Relaxed surfaces of Zr2Ho2O7 (Fd-3m)

Miller indices refer to the conventional cell with roughly a = 10.4 Å. A slab's termination, or an adsorbate's site, needn't be the most stable one. Unless it was free, the lattice is the bulk crystal's, which may come from another functional.

A (331) slab (20 Ho, 70 O and 20 Zr atoms), relaxed in r2SCAN with the first 43 atoms held:
110
Lattice="7.3864 0 0 3.6932 16.0982 0 0 0 27.2422" pbc="T T F"
Zr 3.693 5.931 11.564
Zr 7.386 5.931 11.564
Ho 5.54 13.98 11.564
Zr 9.233 13.98 11.564
O 5.54 5 11.784
O 3.446 12.766 12.104
O 7.633 12.766 12.104
O 1.847 2.458 12.383
O 5.54 2.118 12.463
O 3.94 10.224 12.703
O 7.14 10.224 12.703
Ho 3.693 0.847 12.762
Ho 7.386 0.847 12.762
O 3.94 7.569 12.822
O 7.14 7.569 12.822
Zr 5.54 8.896 12.762
Ho 9.233 8.896 12.762
O 9.233 15.335 13.142
O 5.54 15.675 13.062
O 3.446 5.027 13.421
O 7.633 5.027 13.421
O 5.54 12.793 13.741
Zr 1.847 3.813 13.961
Ho 5.54 3.813 13.961
Zr 3.693 11.862 13.961
Zr 7.386 11.862 13.961
O 9.233 10.931 14.18
O 3.446 2.598 14.5
O 7.633 2.598 14.5
O 5.54 8.389 14.779
O 1.847 8.049 14.859
O 3.94 0.057 15.1
O 7.14 0.057 15.1
Ho 3.693 6.778 15.159
Ho 7.386 6.778 15.159
O 3.446 13.5 15.218
O 7.633 13.5 15.218
Ho 5.54 14.827 15.159
Zr 9.233 14.827 15.159
O 1.847 5.168 15.539
O 5.54 5.507 15.458
O 3.94 10.958 15.817
O 7.14 10.958 15.817
O 1.847 6.305 7.891
O 3.552 11.873 7.963
O 7.528 11.873 7.963
Zr 9.233 12.943 8.03
Ho 5.54 12.96 7.975
O 3.594 14.47 7.979
O 7.484 14.47 7.979
O 1.847 3.498 8.335
O 5.54 4.129 8.421
Ho 3.509 4.95 8.407
Ho 7.57 4.95 8.407
O 5.54 0.805 8.62
O 3.779 9.181 8.733
O 7.301 9.181 8.733
O 1.846 0.678 8.827
Zr 3.757 0.052 9.093
Zr 7.322 0.052 9.093
Ho 1.847 8.039 9.197
Zr 5.54 8.29 9.166
O 4.162 6.713 9.663
O 6.917 6.713 9.663
O 9.233 12.602 9.938
O 5.54 12.409 9.986
Zr 1.847 2.64 10.226
Ho 3.67 10.936 10.212
Ho 7.41 10.937 10.212
Ho 5.54 3.04 10.444
O 3.299 4.232 10.44
O 7.781 4.232 10.439
O 3.689 1.647 10.505
O 7.39 1.647 10.505
O 5.54 9.533 10.686
O 9.233 9.815 10.707
O 3.581 15.104 10.836
O 7.499 15.104 10.836
O 1.847 6.909 11.221
O 5.54 2.65 16.16
Ho 9.233 9.809 16.447
Zr 3.695 1.651 16.491
Zr 7.384 1.651 16.491
Zr 5.54 9.849 16.564
O 1.847 0.702 16.675
O 3.854 8.545 16.938
O 7.226 8.545 16.938
O 5.54 13.972 17.105
O 9.233 14.245 17.144
Ho 5.54 4.497 17.315
O 3.76 5.969 17.367
O 7.32 5.969 17.367
Ho 3.698 12.669 17.48
Ho 7.382 12.668 17.48
O 3.344 3.403 17.564
O 7.736 3.403 17.564
Zr 1.847 4.772 17.565
O 9.233 11.556 17.678
O 5.54 11.265 17.965
O 4.141 0.612 18.143
O 6.937 0.613 18.143
Zr 3.552 7.512 18.619
Zr 7.527 7.512 18.619
Ho 5.541 15.447 18.566
O 9.233 8.682 18.654
Zr 9.233 15.269 18.78
O 1.847 6.17 19.116
O 3.659 14.284 19.164
O 7.421 14.283 19.164
O 5.54 7.558 19.252

A (211) slab (20 Ho, 70 O and 20 Zr atoms), relaxed in r2SCAN with the first 38 atoms held:
110
Lattice="7.3864 0 0 0 18.0928 0 0 0 26.0013" pbc="T T F"
O 1.847 2.06 11.153
O 1.847 6.583 11.153
O 3.94 8.091 11.792
O 7.14 8.091 11.792
O 3.94 12.614 11.792
O 7.14 12.614 11.792
Zr 0 6.031 11.935
Zr 3.693 6.031 11.935
Ho 0 15.077 11.935
Ho 3.693 15.077 11.935
O 0.247 3.971 12.077
O 3.446 3.971 12.077
O 0.247 17.541 12.077
O 3.446 17.541 12.077
O 5.54 5.479 12.716
O 5.54 10.002 12.716
Zr 1.847 3.015 13.001
Ho 5.54 3.015 13.001
O 1.847 9.8 13.001
Ho 1.847 12.062 13.001
Zr 5.54 12.062 13.001
O 1.847 14.324 13.001
O 5.54 0.552 13.286
O 5.54 14.122 13.286
O 0.247 2.06 13.924
O 3.446 2.06 13.924
O 0.247 6.583 13.924
O 3.446 6.583 13.924
Zr 0 0 14.067
Zr 3.693 0 14.067
Ho 0 9.046 14.067
Ho 3.693 9.046 14.067
O 3.94 11.51 14.209
O 7.14 11.51 14.209
O 3.94 16.033 14.209
O 7.14 16.033 14.209
O 1.847 3.971 14.848
O 1.847 17.541 14.848
O 0.91 16.377 7.526
O 6.283 7.086 7.559
O 0.181 11.133 7.635
O 3.721 15.254 7.584
Zr 7.191 17.837 7.761
Ho 7.385 9.095 7.872
O 5.618 3.6 8.483
O 2.126 12.806 8.496
Zr 5.647 5.576 8.604
Zr 2.117 14.861 8.6
O 1.685 8.148 8.725
O 5.777 17.158 8.742
Ho 5.393 14.84 8.932
O 1.96 3.861 8.959
Ho 1.874 6.057 9.095
O 5.456 12.531 9.116
O 0.517 0.839 9.221
Zr 0.169 12.123 9.356
O 0.119 14.235 9.421
O 3.598 0.672 9.717
O 4.048 5.854 9.772
O 7.03 9.831 9.824
Zr 3.576 12.139 9.807
Ho 3.692 2.818 9.894
Ho 0.128 3.023 9.94
O 7.172 5.474 9.858
O 3.974 10.063 9.977
O 3.573 14.284 9.967
O 1.83 16.08 10.405
O 1.751 11.357 10.648
Zr 1.945 18.038 10.672
Ho 1.907 9.198 10.8
Ho 5.407 18.021 10.93
O 5.637 2.219 10.952
Zr 5.489 9.186 10.984
O 5.539 15.829 11.023
O 5.637 3.812 15.05
O 5.539 8.295 14.978
Zr 5.489 14.937 15.017
Ho 5.407 6.103 15.071
Ho 1.907 14.926 15.201
Zr 1.945 6.086 15.329
O 1.751 12.767 15.353
O 1.83 8.044 15.596
O 3.573 9.84 16.034
O 3.974 14.061 16.024
O 7.172 0.557 16.144
Ho 0.128 3.008 16.062
Ho 3.692 3.213 16.107
O 4.048 0.177 16.229
Zr 3.576 11.985 16.194
O 7.03 14.293 16.177
O 3.598 5.359 16.284
O 0.119 9.889 16.58
Zr 0.169 12 16.645
O 0.517 5.192 16.781
O 5.456 11.593 16.885
Ho 1.874 18.067 16.906
O 1.96 2.17 17.042
Ho 5.393 9.284 17.07
O 5.777 6.966 17.259
O 1.685 15.975 17.276
Zr 5.647 0.455 17.398
Zr 2.117 9.262 17.401
O 5.618 2.431 17.518
O 2.126 11.318 17.506
Ho 7.385 15.029 18.13
Zr 7.191 6.287 18.241
O 3.721 8.87 18.417
O 0.181 12.99 18.367
O 6.283 17.038 18.442
O 0.91 7.747 18.475

A (110) slab (12 Ho, 42 O and 12 Zr atoms), relaxed in r2SCAN with the first 22 atoms held:
66
Lattice="7.3864 0 0 0 10.4459 0 0 0 24.8198" pbc="T T F"
O 0.247 3.917 11.363
O 3.446 3.917 11.363
O 3.94 6.529 11.363
O 7.14 6.529 11.363
Zr 1.847 2.611 11.61
Ho 5.54 2.611 11.61
Ho 1.847 7.834 11.61
Zr 5.54 7.834 11.61
O 0.247 1.306 11.857
O 3.446 1.306 11.857
O 3.94 9.14 11.857
O 7.14 9.14 11.857
Zr 0 0 13.457
Zr 3.693 0 13.457
O 5.54 0.957 13.457
O 1.847 3.568 13.457
O 5.54 3.917 13.457
Ho 0 5.223 13.457
Ho 3.693 5.223 13.457
O 1.847 6.529 13.457
O 5.54 6.878 13.457
O 1.847 9.489 13.457
O 0.012 1.398 7.738
O 3.681 1.398 7.738
O 3.705 9.047 7.738
O 7.374 9.047 7.738
Zr 1.847 2.365 7.946
Zr 5.54 8.081 7.946
Ho 5.54 2.596 8.141
Ho 1.847 7.85 8.141
O 0.477 3.882 8.246
O 3.216 3.882 8.246
O 4.17 6.564 8.246
O 6.909 6.564 8.246
Ho 0 0 9.507
Ho 3.693 0 9.507
Zr 0 5.223 9.624
Zr 3.693 5.223 9.624
O 1.847 1.533 9.737
O 5.54 4.171 9.743
O 1.847 6.275 9.743
O 5.54 8.913 9.737
O 5.54 1.308 9.843
O 1.847 9.138 9.843
O 0.297 1.318 15.053
O 3.397 1.318 15.053
O 3.99 9.128 15.053
O 7.09 9.128 15.053
Ho 5.54 2.421 15.155
Ho 1.847 8.025 15.155
Zr 1.847 2.574 15.518
Zr 5.54 7.872 15.518
O 0.048 3.847 15.797
O 3.646 3.847 15.797
O 3.741 6.599 15.797
O 7.339 6.599 15.797
Ho 0 0 16.893
Ho 3.693 0 16.893
O 5.54 1.243 16.959
O 1.847 9.203 16.959
O 1.847 1.555 17.217
Zr 0 5.223 17.171
Zr 3.693 5.223 17.171
O 5.54 8.891 17.217
O 1.847 5.231 17.935
O 5.54 5.215 17.935

A (111) slab (16 Ho, 56 O and 16 Zr atoms), relaxed in r2SCAN with the first 38 atoms held:
88
Lattice="7.3864 0 0 0 12.7936 0 0 0 27.4019" pbc="T T F"
Zr 0 0 11.641
Zr 3.693 0 11.641
Zr 1.847 3.198 11.641
Ho 5.54 3.198 11.641
Zr 0 6.397 11.641
Zr 3.693 6.397 11.641
Ho 1.847 9.595 11.641
Zr 5.54 9.595 11.641
O 0.247 1.99 12.193
O 3.446 1.99 12.193
O 5.54 5.616 12.193
O 3.94 8.387 12.193
O 7.14 8.387 12.193
O 1.847 12.012 12.193
O 1.847 3.483 13.701
O 0.247 6.254 13.701
O 3.446 6.254 13.701
O 5.54 9.88 13.701
O 3.94 12.651 13.701
O 7.14 12.651 13.701
O 5.54 3.198 13.902
O 1.847 9.595 13.902
Ho 0 2.132 14.656
Ho 3.693 2.132 14.656
Zr 1.847 5.331 14.656
Ho 5.54 5.331 14.656
Ho 0 8.529 14.656
Ho 3.693 8.529 14.656
Ho 1.847 11.727 14.656
Zr 5.54 11.727 14.656
O 1.847 1.066 15.41
O 5.54 7.463 15.41
O 5.54 0.781 15.612
O 0.247 4.407 15.612
O 3.446 4.407 15.612
O 1.847 7.178 15.612
O 3.94 10.804 15.612
O 7.14 10.804 15.612
O 5.492 5.423 7.683
O 3.8 8.401 7.677
O 3.662 2.093 7.944
O 1.927 5.414 8.046
O 5.555 11.644 7.973
Zr 5.348 7.285 8.371
Ho 3.705 4.177 8.652
Ho 5.334 0.932 8.752
Ho 7.379 4.569 8.791
Ho 2.06 7.389 8.818
Ho 3.923 10.43 8.754
Zr 2.019 1.187 8.851
Ho 7.286 10.799 8.912
O 1.767 9.645 9.288
O 0.309 0.143 9.37
O 1.565 3.035 9.365
O 5.721 3.141 9.418
O 7.149 6.761 9.412
O 5.716 9.213 9.441
O 3.412 12.618 9.355
O 4.029 6.617 9.615
O 3.442 4.394 10.948
O 5.519 0.688 10.967
O 0.283 4.5 11.049
O 1.866 7.181 11.04
O 3.957 10.729 11.012
O 7.109 10.833 11.06
O 3.769 2.16 16.901
O 7.311 2.161 16.899
O 5.54 5.229 16.903
O 1.847 11.652 16.908
O 0.126 8.597 16.994
O 3.567 8.597 16.993
Ho 1.846 1.072 17.523
Ho 5.539 7.471 17.535
Zr 5.54 1.19 17.66
Zr 3.804 4.167 17.654
Zr 7.276 4.168 17.654
Zr 1.847 7.389 17.733
Zr 0.049 10.658 17.654
Zr 3.645 10.659 17.654
O 1.847 3.548 18.167
O 0.301 6.12 18.201
O 3.393 6.12 18.201
O 5.54 10.021 18.177
O 4.042 12.625 18.187
O 7.038 12.626 18.187
O 5.54 3.173 18.537
O 1.847 10.059 18.756
O 1.848 8.72 19.322
